Relaxed structures from a DFT study of interstitial H next to interstitial H in Si3N4 (P63/m)

They can include metastable forms and reference structures, such as a clean host or a free molecule. Learned potentials proposed many of the starting structures, and made any amorphous part.

A periodic cell (H2N96Si72, charge +2), relaxed in HSE06:
170
Lattice="0 -13.1593 0 11.3963 -6.5797 0 -3.7988 6.5797 11.6104" pbc="T T T"
N 8.615 -15.329 0.725
Si 5.389 -14.685 0.724
Si 10.019 -14.317 0.722
N 5.213 -12.955 0.725
N 1.369 -11.193 0.725
N 8.98 -11.205 0.722
Si 7.389 -10.6 0.703
Si -0.209 -10.484 0.722
N 0 -8.773 0.714
N 4.799 -8.755 0.722
Si 1.585 -8.098 0.722
Si 9.283 -8.04 0.704
Si 6.119 -7.679 0.704
N 1.41 -6.377 0.725
N 9.012 -6.359 0.721
N 5.168 -4.618 0.725
Si 3.582 -3.905 0.724
N 1.014 -2.167 0.725
N 3.798 -2.194 0.728
Si 2.425 -1.15 0.724
N 7.597 -8.773 0.877
H 7.597 -8.773 1.903
N 10.382 -17.559 2.175
Si 7.811 -15.819 2.177
N 6.222 -15.133 2.177
N 2.396 -13.364 2.177
N 9.992 -13.371 2.175
Si 5.149 -12.022 2.176
Si 9.827 -11.66 2.173
Si 2.196 -11.645 2.177
N 3.792 -10.968 2.176
N 6.577 -10.987 2.173
Si 3.982 -9.261 2.173
N 2.417 -8.548 2.175
N 10.024 -8.55 2.173
N 6.19 -6.783 2.173
Si 1.388 -5.435 2.177
Si 8.982 -5.398 2.173
Si 6.008 -5.029 2.176
N 0.004 -4.391 2.176
N 2.777 -4.403 2.177
N 7.599 -4.381 2.176
Si 0.238 -2.689 2.176
N 8.615 -15.329 3.629
Si 5.389 -14.686 3.629
Si 10.019 -14.317 3.631
N 5.211 -12.957 3.627
N 1.369 -11.193 3.629
N 8.982 -11.204 3.625
Si 7.387 -10.61 3.635
Si -0.209 -10.483 3.63
N 0 -8.773 3.627
N 4.799 -8.757 3.625
Si 1.585 -8.099 3.63
Si 9.293 -8.037 3.635
Si 6.112 -7.673 3.635
N 1.411 -6.377 3.629
N 9.01 -6.358 3.625
N 5.167 -4.615 3.627
Si 3.58 -3.905 3.629
N 1.017 -2.168 3.627
N 3.798 -2.194 3.633
Si 2.425 -1.149 3.629
N 7.597 -8.773 3.747
H 7.597 -8.773 4.844
Si 5.156 -12.022 5.084
Si 2.199 -11.643 5.081
N 3.794 -10.969 5.077
N 6.577 -11.003 5.084
Si 3.991 -9.26 5.09
N 2.422 -8.549 5.081
N -1.406 -6.788 5.081
N 6.176 -6.775 5.085
Si 1.385 -5.433 5.081
Si 8.979 -5.406 5.09
Si -1.574 -5.073 5.09
Si 6.004 -5.035 5.084
N 0.004 -4.389 5.077
N 2.777 -4.402 5.08
N 7.597 -4.382 5.077
Si 0.235 -2.683 5.084
Si 7.81 -2.663 5.081
N -1.358 -1.962 5.084
N 6.221 -1.974 5.08
N 2.396 -0.205 5.08
N -1.017 2.176 5.081
N 7.597 -8.773 6.426
N 8.614 -15.329 6.532
N 5.205 -12.96 6.533
N 1.37 -11.194 6.532
N 8.976 -11.189 6.531
Si -0.211 -10.485 6.535
Si 7.39 -10.521 6.545
N 0 -8.773 6.532
N 4.815 -8.759 6.531
Si 1.587 -8.099 6.535
Si 9.214 -8.079 6.545
Si -1.378 -7.735 6.535
Si 6.187 -7.72 6.545
N 1.411 -6.376 6.532
N 9 -6.371 6.531
N 5.168 -4.609 6.533
Si 3.582 -3.905 6.531
N 1.022 -2.172 6.533
N 3.798 -2.194 6.549
Si 5.389 -1.525 6.531
Si 2.424 -1.15 6.531
Si 5.17 -12.008 7.98
N 3.797 -10.968 7.982
N 6.575 -10.984 7.982
Si 4.004 -9.255 7.988
N 2.425 -8.55 7.983
N -1.406 -6.784 7.983
N 6.194 -6.783 7.982
Si 1.379 -5.43 7.981
Si -1.585 -5.065 7.988
Si 6.009 -5.054 7.98
N 0.001 -4.387 7.982
N 2.777 -4.4 7.985
N 7.597 -4.385 7.982
Si 0.215 -2.678 7.98
Si 7.81 -2.67 7.981
N -1.374 -1.973 7.982
N 6.219 -1.975 7.985
N 2.399 -0.206 7.985
Si -2.419 1.159 7.988
Si 2.205 1.52 7.981
N -1.02 2.174 7.983
Si 7.39 -10.487 9.433
N 0 -8.773 9.435
N 4.817 -8.753 9.433
N 7.597 -8.773 9.395
Si 1.589 -8.103 9.433
Si -1.376 -7.732 9.433
Si 6.216 -7.737 9.433
N 1.409 -6.377 9.432
N -2.427 -4.611 9.433
N 5.172 -4.613 9.433
Si 3.591 -3.912 9.425
N 1.016 -2.173 9.433
Si -2.211 -1.516 9.433
Si 5.39 -1.514 9.425
Si 2.414 -1.155 9.425
N -2.392 0.204 9.433
N 5.207 0.206 9.433
N 1.37 1.967 9.433
Si -0.215 2.674 9.433
N -2.78 4.409 9.433
N 3.798 -2.194 9.51
Si 5.179 -11.988 10.87
N 3.799 -10.961 10.886
N 6.58 -10.98 10.881
Si 4.01 -9.244 10.885
N 2.424 -8.552 10.885
N -1.405 -6.784 10.885
N 6.194 -6.789 10.881
Si 1.36 -5.438 10.878
Si -1.598 -5.065 10.885
Si 6.022 -5.072 10.87
N -0.005 -4.388 10.886
N 2.772 -4.405 10.878
N 7.601 -4.39 10.886
Si 0.194 -2.68 10.87
Si 7.827 -2.683 10.879
N -1.38 -1.97 10.881
N 6.227 -1.977 10.878
N 2.396 -0.199 10.878
Si -2.413 1.148 10.885
Si 2.208 1.541 10.879
N -1.021 2.175 10.885

A periodic cell (H2N96Si72), relaxed in HSE06:
170
Lattice="0 -13.1593 0 11.3963 -6.5797 0 -3.7988 6.5797 11.6104" pbc="T T T"
N 8.617 -15.335 0.722
Si 5.393 -14.678 0.722
Si 10.014 -14.309 0.722
N 5.202 -12.955 0.722
N 1.369 -11.188 0.728
N 8.971 -11.188 0.722
Si -0.215 -10.487 0.726
Si 7.384 -10.492 0.722
N -0.004 -8.771 0.723
N 4.817 -8.753 0.728
N 7.596 -8.777 0.723
Si 1.588 -8.099 0.727
Si 9.188 -8.102 0.726
Si 6.219 -7.734 0.727
N 1.406 -6.376 0.728
N 9.003 -6.379 0.728
N 5.171 -4.61 0.728
Si 3.587 -3.906 0.727
N 1.022 -2.172 0.728
N 3.801 -2.192 0.723
Si 2.422 -1.151 0.726
N 10.375 -17.566 2.178
Si 7.81 -15.832 2.175
N 6.226 -15.127 2.174
N 2.392 -13.362 2.178
N 9.986 -13.362 2.174
Si 5.176 -12.008 2.175
Si 2.207 -11.639 2.178
Si 9.805 -11.638 2.175
N 3.798 -10.966 2.178
N 6.578 -10.989 2.174
Si 4.01 -9.252 2.178
N 10.024 -8.55 2.178
N 2.425 -8.549 2.178
N 6.19 -6.784 2.178
Si 1.378 -5.427 2.178
Si 8.975 -5.429 2.178
Si 6.007 -5.06 2.178
N -0.001 -4.386 2.178
N 2.779 -4.406 2.178
N 7.597 -4.387 2.178
Si 0.213 -2.672 2.178
N 8.617 -15.332 3.626
Si 5.389 -14.68 3.626
Si 10.017 -14.311 3.626
N 5.205 -12.956 3.626
N 1.371 -11.19 3.629
N 8.968 -11.19 3.626
Si -0.214 -10.487 3.629
Si 7.384 -10.488 3.626
N -0.001 -8.773 3.628
N 4.817 -8.752 3.629
N 7.596 -8.773 3.628
Si 1.59 -8.1 3.63
Si 9.187 -8.1 3.629
Si 6.218 -7.732 3.63
N 1.407 -6.376 3.629
N 9.004 -6.377 3.629
N 5.17 -4.611 3.629
Si 3.586 -3.908 3.63
N 1.019 -2.172 3.629
N 3.798 -2.194 3.628
Si 2.42 -1.152 3.629
Si 5.176 -12.008 5.078
Si 2.208 -11.64 5.08
N 3.798 -10.966 5.079
N 6.576 -10.986 5.077
Si 4.011 -9.252 5.081
N 2.427 -8.547 5.082
N -1.407 -6.782 5.077
N 6.187 -6.783 5.082
Si 1.377 -5.428 5.081
Si 8.975 -5.427 5.08
Si -1.592 -5.059 5.078
Si 6.006 -5.059 5.081
N -0.001 -4.386 5.079
N 2.78 -4.409 5.082
N 7.597 -4.386 5.079
Si 0.211 -2.672 5.08
Si 7.81 -2.672 5.078
N -1.374 -1.97 5.08
N 6.225 -1.971 5.077
N 2.392 -0.204 5.08
N -1.02 2.174 5.08
N 8.619 -15.332 6.528
N 5.204 -12.959 6.528
N 1.372 -11.19 6.531
N 8.967 -11.188 6.528
Si -0.212 -10.486 6.531
Si 7.382 -10.487 6.529
N 0.003 -8.771 6.534
N 4.818 -8.756 6.534
N 7.594 -8.771 6.534
Si 1.594 -8.098 6.535
Si 9.185 -8.099 6.531
Si -1.377 -7.73 6.529
Si 6.215 -7.729 6.535
N 1.404 -6.375 6.534
N 9.003 -6.376 6.531
N 5.173 -4.609 6.534
Si 3.585 -3.912 6.535
N 1.019 -2.173 6.531
N 3.798 -2.197 6.534
Si 5.389 -1.523 6.529
Si 2.42 -1.154 6.531
Si 5.178 -12.013 7.981
N 3.795 -10.977 7.978
N 6.578 -10.992 7.979
Si 4.018 -9.268 7.986
N 2.436 -8.543 7.989
N -1.413 -6.781 7.979
N 6.179 -6.778 7.989
Si 1.36 -5.426 7.986
Si -1.597 -5.058 7.981
Si 6.017 -5.045 7.986
N -0.009 -4.379 7.978
N 2.779 -4.419 7.989
N 7.608 -4.383 7.978
Si 0.209 -2.667 7.982
Si 7.814 -2.668 7.981
N -1.373 -1.964 7.982
N 6.229 -1.966 7.979
N 2.386 -0.207 7.982
Si -2.416 1.152 7.981
Si 2.205 1.515 7.982
N -1.015 2.17 7.982
H 3.798 -6.58 9.065
Si 7.379 -10.487 9.433
N -0.004 -8.778 9.433
N 4.858 -8.82 9.433
N 7.603 -8.773 9.433
Si 1.581 -8.098 9.433
Si -1.376 -7.728 9.433
Si 6.222 -7.741 9.433
N 1.328 -6.378 9.433
N -2.431 -4.61 9.433
N 5.208 -4.542 9.433
Si 3.592 -3.9 9.433
N 1.016 -2.173 9.434
N 3.795 -2.188 9.434
Si -2.206 -1.518 9.434
Si 5.391 -1.525 9.433
Si 2.416 -1.151 9.434
N -2.391 0.205 9.434
N 5.207 0.2 9.433
N 1.373 1.967 9.434
Si -0.212 2.668 9.434
N -2.778 4.41 9.433
H 3.798 -6.58 9.8
Si 5.178 -12.013 10.885
N 3.795 -10.977 10.889
N 6.578 -10.992 10.887
Si 4.018 -9.268 10.881
N 2.436 -8.543 10.878
N -1.413 -6.781 10.887
N 6.179 -6.778 10.878
Si 1.36 -5.426 10.881
Si -1.597 -5.058 10.885
Si 6.017 -5.045 10.881
N -0.009 -4.379 10.889
N 2.779 -4.419 10.878
N 7.608 -4.383 10.889
Si 0.209 -2.667 10.887
Si 7.814 -2.668 10.885
N -1.373 -1.964 10.887
N 6.229 -1.966 10.887
N 2.386 -0.207 10.887
Si -2.416 1.152 10.887
Si 2.204 1.515 10.887
N -1.015 2.17 10.887

A periodic cell (H2N96Si72, charge -2), relaxed in HSE06:
170
Lattice="0 -13.1593 0 11.3963 -6.5797 0 -3.7988 6.5797 11.6104" pbc="T T T"
N 7.531 -8.754 0.54
N 8.614 -15.324 0.725
Si 5.384 -14.683 0.73
Si 10.025 -14.314 0.72
N 5.145 -12.978 0.721
N 8.984 -11.302 0.698
N 1.344 -11.211 0.715
Si -0.224 -10.479 0.708
N 0.004 -8.773 0.71
N 4.767 -8.744 0.722
Si 1.591 -8.108 0.711
Si 6.183 -7.744 0.703
N 1.429 -6.386 0.716
N 9.078 -6.289 0.683
N 5.179 -4.6 0.724
Si 3.589 -3.917 0.729
N 1.06 -2.222 0.717
N 3.802 -2.207 0.732
Si 2.422 -1.169 0.724
Si 7.453 -10.459 0.876
Si 9.104 -8.031 0.878
N 10.369 -17.52 2.172
Si 7.807 -15.829 2.18
N 6.227 -15.119 2.182
N 2.372 -13.38 2.178
N 10.022 -13.387 2.178
Si 5.09 -12.037 2.177
Si 2.159 -11.659 2.175
Si 9.815 -11.656 2.177
N 3.729 -10.978 2.175
N 6.438 -11.03 2.176
H 8.259 -9.958 2.176
Si 3.987 -9.269 2.173
N 2.403 -8.559 2.173
N 10.136 -8.599 2.174
H 8.289 -7.581 2.174
N 6.14 -6.793 2.173
Si 1.397 -5.457 2.179
Si 8.983 -5.412 2.173
Si 6.007 -5.069 2.177
N 0.03 -4.431 2.177
N 2.796 -4.431 2.182
N 7.589 -4.379 2.177
Si 0.268 -2.725 2.177
Si 7.453 -10.459 3.475
Si 9.105 -8.031 3.469
N 8.612 -15.324 3.636
Si 5.383 -14.683 3.636
Si 10.024 -14.314 3.635
N 5.144 -12.978 3.633
N 1.345 -11.21 3.635
Si -0.223 -10.479 3.634
N 0.004 -8.773 3.642
N 4.768 -8.743 3.624
Si 1.591 -8.107 3.634
Si 6.184 -7.743 3.643
N 1.43 -6.386 3.642
N 5.178 -4.599 3.631
Si 3.588 -3.916 3.637
N 1.061 -2.222 3.636
N 3.801 -2.207 3.627
Si 2.422 -1.169 3.633
N 8.984 -11.302 3.656
N 9.078 -6.289 3.663
N 7.531 -8.753 3.807
N 6.608 -11.002 5.025
N -1.396 -1.939 5.018
Si 5.21 -11.995 5.06
Si 2.209 -11.647 5.076
N 3.799 -10.975 5.076
Si 4.005 -9.263 5.079
N 2.417 -8.563 5.091
N -1.374 -6.811 5.103
N 6.144 -6.764 5.086
Si 1.378 -5.421 5.087
Si 8.993 -5.396 5.1
Si -1.585 -5.089 5.092
Si 6.004 -5.048 5.087
N -0.002 -4.388 5.088
N 2.791 -4.418 5.092
N 7.595 -4.372 5.097
Si 0.167 -2.658 5.057
Si 7.806 -2.663 5.09
N 6.223 -1.96 5.09
N 2.375 -0.21 5.077
N -1.021 2.224 5.105
N 8.612 -15.326 6.546
N 5.204 -12.951 6.521
N 1.376 -11.192 6.53
N 8.973 -11.2 6.533
Si -0.201 -10.477 6.545
Si 7.384 -10.489 6.474
N 4.815 -8.753 6.527
Si 1.595 -8.093 6.541
Si 9.189 -8.097 6.477
Si -1.373 -7.742 6.549
Si 6.224 -7.733 6.521
N 1.416 -6.371 6.541
N 9.005 -6.364 6.535
N 5.172 -4.588 6.539
Si 3.583 -3.901 6.55
N 1.005 -2.176 6.517
N 3.79 -2.187 6.524
Si 5.381 -1.512 6.545
Si 2.404 -1.157 6.527
N 0.011 -8.77 6.564
N 7.598 -8.77 6.555
Si 5.186 -12.004 7.967
N 3.801 -10.965 7.975
N 6.584 -10.983 7.952
Si 4.013 -9.251 7.979
N 2.429 -8.544 7.991
N -1.408 -6.787 7.995
N 6.186 -6.78 7.973
Si 1.385 -5.421 7.995
Si -1.59 -5.062 7.98
Si 6.002 -5.055 7.985
N 0 -4.388 7.984
N 2.783 -4.403 8.003
N 7.596 -4.383 7.986
Si 0.206 -2.671 7.969
Si 7.795 -2.666 7.997
N -1.371 -1.961 7.954
N 6.217 -1.96 8
N 2.376 -0.203 7.978
Si -2.422 1.155 7.984
Si 2.212 1.52 7.98
N -1.018 2.177 7.989
Si 7.394 -10.477 9.398
N -0.006 -8.769 9.446
N 7.608 -8.769 9.405
N 4.819 -8.747 9.428
Si 1.586 -8.09 9.44
Si -1.395 -7.737 9.445
Si 6.23 -7.739 9.416
N 1.408 -6.371 9.442
N -2.425 -4.615 9.43
N 5.172 -4.617 9.433
N 1.013 -2.177 9.425
N 3.795 -2.19 9.398
Si -2.203 -1.518 9.407
Si 2.419 -1.156 9.432
N -2.385 0.207 9.431
N 5.205 0.217 9.42
N 1.377 1.99 9.425
Si -0.211 2.676 9.439
N -2.797 4.408 9.447
Si 3.583 -3.907 9.484
Si 5.386 -1.515 9.48
N 6.578 -10.936 10.847
Si 5.197 -11.975 10.855
N 3.797 -10.952 10.867
Si 4.012 -9.243 10.882
N 2.427 -8.54 10.888
N -1.421 -6.79 10.891
N 6.224 -6.809 10.864
Si 1.41 -5.414 10.904
Si -1.591 -5.067 10.883
Si 6.011 -5.088 10.873
N 0 -4.396 10.884
N 2.808 -4.421 10.935
N 7.595 -4.388 10.878
Si 0.205 -2.684 10.875
Si 7.762 -2.657 10.907
N -1.383 -1.983 10.864
N 6.198 -1.939 10.94
N 2.344 -0.187 10.869
Si -2.423 1.157 10.884
Si 2.209 1.53 10.879
N -1.008 2.16 10.886

A periodic cell (H2N96Si72, charge +2), relaxed in DD-r2SCAN (24.8% exact exchange):
170
Lattice="0 -13.1054 0 11.3496 -6.5527 0 -3.7832 6.5527 11.5686" pbc="T T T"
N 8.578 -15.267 0.723
Si 5.366 -14.622 0.722
Si 9.976 -14.26 0.72
N 5.191 -12.899 0.722
N 8.945 -11.159 0.719
N 1.365 -11.148 0.723
Si 7.36 -10.557 0.701
Si -0.206 -10.441 0.72
N -0.001 -8.737 0.712
N 4.778 -8.721 0.72
Si 1.577 -8.063 0.72
Si 9.244 -8.005 0.701
Si 6.092 -7.649 0.701
N 1.404 -6.349 0.723
N 8.973 -6.331 0.719
N 5.149 -4.599 0.722
Si 3.569 -3.889 0.722
N 1.008 -2.16 0.723
N 3.782 -2.184 0.725
Si 2.412 -1.147 0.722
N 7.566 -8.737 0.87
H 7.566 -8.737 1.888
N 10.341 -17.486 2.168
Si 7.776 -15.754 2.17
N 6.194 -15.069 2.169
N 2.386 -13.311 2.169
N 9.951 -13.318 2.168
Si 5.13 -11.97 2.168
Si 2.188 -11.599 2.17
Si 9.788 -11.614 2.166
N 3.776 -10.923 2.168
N 6.552 -10.94 2.165
Si 3.963 -9.223 2.166
N 2.406 -8.512 2.168
N 9.98 -8.513 2.165
N 6.165 -6.758 2.165
Si 1.384 -5.411 2.17
Si 8.946 -5.374 2.166
Si 5.984 -5.011 2.168
N 0.004 -4.373 2.168
N 2.768 -4.383 2.169
N 7.567 -4.362 2.168
Si 0.234 -2.677 2.168
N 8.577 -15.267 3.616
Si 5.366 -14.623 3.616
Si 9.976 -14.26 3.618
N 5.189 -12.901 3.614
N 8.947 -11.158 3.612
N 1.365 -11.148 3.616
Si 7.359 -10.567 3.622
Si -0.206 -10.441 3.618
N -0.001 -8.737 3.614
N 4.778 -8.723 3.612
Si 1.577 -8.063 3.618
Si 9.254 -8.001 3.622
Si 6.084 -7.643 3.622
N 1.404 -6.348 3.616
N 8.972 -6.33 3.612
N 5.148 -4.597 3.614
Si 3.568 -3.889 3.616
N 1.01 -2.161 3.614
N 3.782 -2.184 3.619
Si 2.413 -1.147 3.616
N 7.566 -8.737 3.732
H 7.566 -8.737 4.818
Si 5.136 -11.97 5.066
Si 2.191 -11.598 5.063
N 6.552 -10.956 5.066
N 3.779 -10.924 5.059
Si 3.972 -9.222 5.072
N 2.41 -8.512 5.063
N -1.4 -6.762 5.063
N 6.151 -6.75 5.066
Si 1.381 -5.408 5.063
Si 8.943 -5.382 5.072
Si -1.567 -5.054 5.072
Si 5.981 -5.017 5.066
N 0.004 -4.37 5.059
N 2.768 -4.383 5.062
N 7.565 -4.364 5.059
Si 0.23 -2.672 5.066
Si 7.775 -2.652 5.063
N -1.355 -1.953 5.066
N 6.193 -1.964 5.062
N 2.386 -0.207 5.062
N -1.011 2.168 5.063
N 7.566 -8.737 6.409
N 8.576 -15.267 6.509
N 5.183 -12.904 6.51
N 1.366 -11.149 6.509
N 8.941 -11.144 6.507
Si 7.361 -10.477 6.522
Si -0.208 -10.442 6.511
N -0.001 -8.737 6.508
N 4.793 -8.724 6.507
Si 1.579 -8.064 6.511
Si 9.175 -8.044 6.522
Si -1.374 -7.705 6.511
Si 6.161 -7.69 6.522
N 1.405 -6.347 6.509
N 8.963 -6.343 6.507
N 5.148 -4.591 6.51
Si 3.57 -3.89 6.508
N 1.015 -2.164 6.51
N 3.782 -2.184 6.525
Si 5.366 -1.516 6.508
Si 2.412 -1.148 6.508
Si 5.151 -11.956 7.951
N 3.781 -10.923 7.954
N 6.55 -10.937 7.954
Si 3.984 -9.216 7.96
N 2.413 -8.514 7.954
N -1.401 -6.758 7.954
N 6.168 -6.758 7.954
Si 1.375 -5.405 7.953
Si -1.578 -5.046 7.96
Si 5.985 -5.036 7.951
N 0.001 -4.369 7.954
N 2.768 -4.38 7.956
N 7.565 -4.367 7.954
Si 0.212 -2.666 7.951
Si 7.775 -2.659 7.953
N -1.371 -1.964 7.954
N 6.191 -1.965 7.956
N 2.388 -0.208 7.956
Si -2.408 1.157 7.96
Si 2.197 1.511 7.953
N -1.014 2.166 7.954
Si 7.362 -10.445 9.4
N -0.001 -8.737 9.401
N 4.795 -8.718 9.399
N 7.566 -8.737 9.364
Si 1.581 -8.067 9.399
Si -1.372 -7.702 9.399
Si 6.189 -7.707 9.4
N 1.403 -6.349 9.399
N -2.415 -4.593 9.399
N 5.153 -4.595 9.4
Si 3.579 -3.896 9.392
N 1.01 -2.166 9.4
Si -2.203 -1.507 9.4
Si 5.367 -1.505 9.392
Si 2.402 -1.152 9.392
N -2.383 0.205 9.399
N 5.185 0.207 9.4
N 1.366 1.959 9.399
Si -0.212 2.663 9.399
N -2.771 4.39 9.399
N 3.782 -2.184 9.475
Si 5.159 -11.937 10.831
N 3.783 -10.916 10.847
N 6.555 -10.934 10.843
Si 3.991 -9.205 10.846
N 2.412 -8.515 10.846
N -1.399 -6.759 10.846
N 6.169 -6.763 10.843
Si 1.355 -5.413 10.839
Si 5.998 -5.053 10.831
Si -1.591 -5.046 10.846
N -0.006 -4.371 10.847
N 2.762 -4.386 10.84
N 7.57 -4.372 10.847
Si 0.19 -2.669 10.831
Si 7.792 -2.672 10.839
N -1.376 -1.961 10.843
N 6.199 -1.967 10.84
N 2.386 -0.2 10.84
Si -2.402 1.146 10.846
Si 2.2 1.532 10.839
N -1.015 2.168 10.846

A periodic cell (H2N96Si72), relaxed in DD-r2SCAN (24.8% exact exchange):
170
Lattice="0 -13.1054 0 11.3496 -6.5527 0 -3.7832 6.5527 11.5686" pbc="T T T"
N 8.579 -15.274 0.72
Si 5.37 -14.615 0.719
Si 9.971 -14.252 0.719
N 5.181 -12.899 0.72
N 1.366 -11.143 0.726
N 8.937 -11.144 0.72
Si -0.212 -10.444 0.724
Si 7.356 -10.449 0.719
N -0.004 -8.735 0.72
N 4.796 -8.718 0.725
N 7.565 -8.741 0.72
Si 1.581 -8.064 0.725
Si 9.149 -8.066 0.724
Si 6.192 -7.704 0.725
N 8.966 -6.35 0.725
N 1.4 -6.347 0.725
N 5.151 -4.592 0.725
Si 3.575 -3.891 0.725
N 1.015 -2.165 0.726
N 3.786 -2.183 0.72
Si 2.41 -1.148 0.724
N 10.335 -17.492 2.17
Si 7.775 -15.767 2.168
N 6.199 -15.064 2.166
N 2.382 -13.31 2.17
N 9.945 -13.31 2.166
Si 5.156 -11.957 2.167
Si 2.199 -11.593 2.17
Si 9.765 -11.593 2.168
N 3.782 -10.921 2.17
N 6.553 -10.942 2.166
Si 3.991 -9.214 2.171
N 2.413 -8.513 2.171
N 9.98 -8.514 2.17
N 6.165 -6.759 2.171
Si 1.374 -5.403 2.171
Si 8.94 -5.404 2.17
Si 5.983 -5.042 2.171
N -0.001 -4.368 2.17
N 2.769 -4.387 2.171
N 7.566 -4.369 2.17
Si 0.209 -2.661 2.17
N 8.579 -15.27 3.614
Si 5.366 -14.617 3.613
Si 9.974 -14.254 3.613
N 5.184 -12.901 3.613
N 1.367 -11.146 3.616
N 8.934 -11.145 3.613
Si -0.21 -10.444 3.616
Si 7.356 -10.445 3.613
N -0.001 -8.737 3.615
N 4.795 -8.718 3.617
N 7.565 -8.737 3.615
Si 1.583 -8.064 3.617
Si 9.149 -8.065 3.616
Si 6.191 -7.702 3.618
N 1.401 -6.347 3.617
N 8.967 -6.348 3.616
N 5.151 -4.593 3.617
Si 3.574 -3.892 3.617
N 1.012 -2.165 3.616
N 3.783 -2.185 3.615
Si 2.409 -1.149 3.616
Si 5.156 -11.957 5.06
Si 2.2 -11.595 5.062
N 3.782 -10.921 5.061
N 6.551 -10.94 5.059
Si 3.992 -9.214 5.063
N 2.415 -8.511 5.064
N -1.401 -6.757 5.059
N 6.162 -6.758 5.064
Si 1.373 -5.404 5.063
Si 8.94 -5.403 5.062
Si -1.585 -5.041 5.06
Si 5.983 -5.041 5.063
N -0.001 -4.368 5.061
N 2.77 -4.39 5.064
N 7.566 -4.368 5.061
Si 0.208 -2.661 5.062
Si 7.776 -2.661 5.06
N -1.371 -1.961 5.062
N 6.197 -1.961 5.059
N 2.382 -0.206 5.062
N -1.014 2.167 5.062
N 8.582 -15.27 6.505
N 5.183 -12.903 6.505
N 1.368 -11.145 6.507
N 8.932 -11.143 6.505
Si -0.208 -10.443 6.508
Si 7.355 -10.444 6.506
N 0.003 -8.735 6.51
N 4.796 -8.721 6.511
N 7.563 -8.735 6.51
Si 1.587 -8.062 6.512
Si 9.147 -8.064 6.508
Si -1.374 -7.701 6.506
Si 6.188 -7.7 6.512
N 1.398 -6.346 6.511
N 8.966 -6.348 6.507
N 5.154 -4.591 6.511
Si 3.573 -3.896 6.512
N 1.013 -2.166 6.507
N 3.782 -2.188 6.51
Si 5.366 -1.514 6.506
Si 2.409 -1.152 6.508
N 3.78 -10.932 7.949
N -0.009 -4.361 7.949
N 7.576 -4.365 7.949
Si 5.158 -11.962 7.952
N 6.554 -10.946 7.951
Si 3.998 -9.23 7.958
N 2.423 -8.507 7.961
N -1.407 -6.756 7.951
N 6.154 -6.753 7.961
Si 1.356 -5.401 7.957
Si -1.59 -5.04 7.952
Si 5.993 -5.027 7.958
N 2.77 -4.399 7.961
Si 0.206 -2.656 7.953
Si 7.779 -2.657 7.952
N -1.369 -1.955 7.953
N 6.201 -1.956 7.951
N 2.376 -0.208 7.953
Si -2.404 1.149 7.953
Si 2.196 1.507 7.953
N -1.009 2.162 7.953
H 3.782 -6.553 9.035
Si 7.352 -10.445 9.399
N 4.836 -8.784 9.4
N -0.005 -8.742 9.4
N 7.572 -8.738 9.4
Si 1.572 -8.063 9.4
Si -1.373 -7.698 9.399
Si 6.195 -7.712 9.4
N 1.323 -6.349 9.4
N -2.419 -4.592 9.399
N 5.188 -4.525 9.4
Si 3.58 -3.884 9.4
N 1.01 -2.165 9.401
N 3.78 -2.178 9.4
Si -2.198 -1.509 9.4
Si 5.368 -1.515 9.399
Si 2.404 -1.148 9.4
N -2.381 0.207 9.4
N 5.185 0.202 9.399
N 1.369 1.958 9.4
Si -0.209 2.657 9.4
N -2.769 4.39 9.399
H 3.782 -6.553 9.763
Si 5.158 -11.962 10.846
N 6.554 -10.946 10.848
Si 3.998 -9.23 10.842
N 2.423 -8.506 10.839
N -1.407 -6.756 10.848
N 6.154 -6.753 10.839
Si 1.356 -5.401 10.842
Si -1.59 -5.04 10.846
Si 5.993 -5.027 10.842
N 2.77 -4.399 10.838
Si 0.206 -2.656 10.848
Si 7.779 -2.657 10.846
N -1.369 -1.954 10.848
N 6.201 -1.956 10.848
N 2.376 -0.208 10.848
Si -2.404 1.149 10.848
Si 2.196 1.507 10.848
N -1.009 2.162 10.848
N 3.78 -10.932 10.85
N -0.009 -4.361 10.85
N 7.576 -4.366 10.85
